Relaxed point defects in BiHfTaO6 (P312)

Each is one defect in a periodic cell, named by the atoms that it adds and removes. Nearby atoms may have rearranged, and its site needn't be the most stable one. Unless it was free, the lattice is the bulk crystal's, which may come from another functional.

One O vacancy (Bi8Hf8O47Ta8), relaxed in r2SCAN:
71
Lattice="-10.7894 0 0 5.3947 -9.3439 0 -8.0921 14.0159 9.8066" pbc="T T T"
Bi -10.451 0 0.253
O 1.802 -6.457 1.348
O -3.644 -6.385 1.335
O -6.156 -4.585 1.322
O -3.74 -2.971 1.316
O -6.361 -1.684 1.328
O -6.461 1.674 1.349
O -0.695 -4.642 1.354
O 1.663 -2.988 1.354
O -0.884 -1.743 1.4
O -3.414 0.049 1.377
O -0.984 1.646 1.406
Ta 0.009 -3.161 2.442
Ta -5.375 -3.072 2.418
Hf -2.669 -1.565 2.397
Ta -2.645 1.525 2.441
Hf -5.326 3.081 2.385
Hf -10.812 3.161 2.443
Hf -8.093 -1.601 2.478
Ta -8.076 1.701 2.535
O -7.51 0.083 3.414
O -1.674 -3.035 3.527
O -7.048 -2.941 3.514
O -4.433 -1.721 3.509
O -1.948 0.019 3.546
O -9.753 1.742 3.518
O -4.341 1.654 3.548
O -1.768 2.95 3.532
O -4.636 4.685 3.525
O -10.094 4.778 3.491
O 0.937 -1.767 3.557
O -7.096 2.954 3.554
Bi -0.016 -0.063 4.91
Bi -5.288 0.038 4.908
Bi -2.723 4.64 4.942
Bi -8.053 4.781 4.934
O -3.489 0.113 6.22
O -6.404 1.667 6.239
O -1.06 1.681 6.248
O -9.02 2.882 6.239
O -6.176 4.765 6.212
O -9.102 6.358 6.231
O -6.335 7.662 6.224
O -8.785 -0.004 6.253
O -3.618 3.034 6.304
O -11.514 4.708 6.282
O -3.726 6.284 6.334
O -11.724 7.562 6.25
Ta -8.072 1.519 7.291
Hf -10.755 3.085 7.317
Ta -10.79 6.226 7.34
Hf -8.098 7.837 7.29
Ta -2.679 1.621 7.409
Hf -5.424 3.15 7.353
Ta -5.417 6.224 7.415
Hf -13.468 7.738 7.367
O -7.198 2.921 8.406
O -10.016 4.702 8.427
O -7.115 6.423 8.412
O -9.847 7.641 8.396
O -4.467 7.646 8.436
O -12.714 9.376 8.424
O -7.405 9.421 8.405
O -15.141 10.955 8.409
O -9.781 11.041 8.414
O -1.68 2.88 8.477
O -4.921 4.749 8.465
O -12.356 6.392 8.488
Bi -10.801 9.313 9.733
Bi -8.099 4.665 9.768
Bi -16.13 9.375 9.768
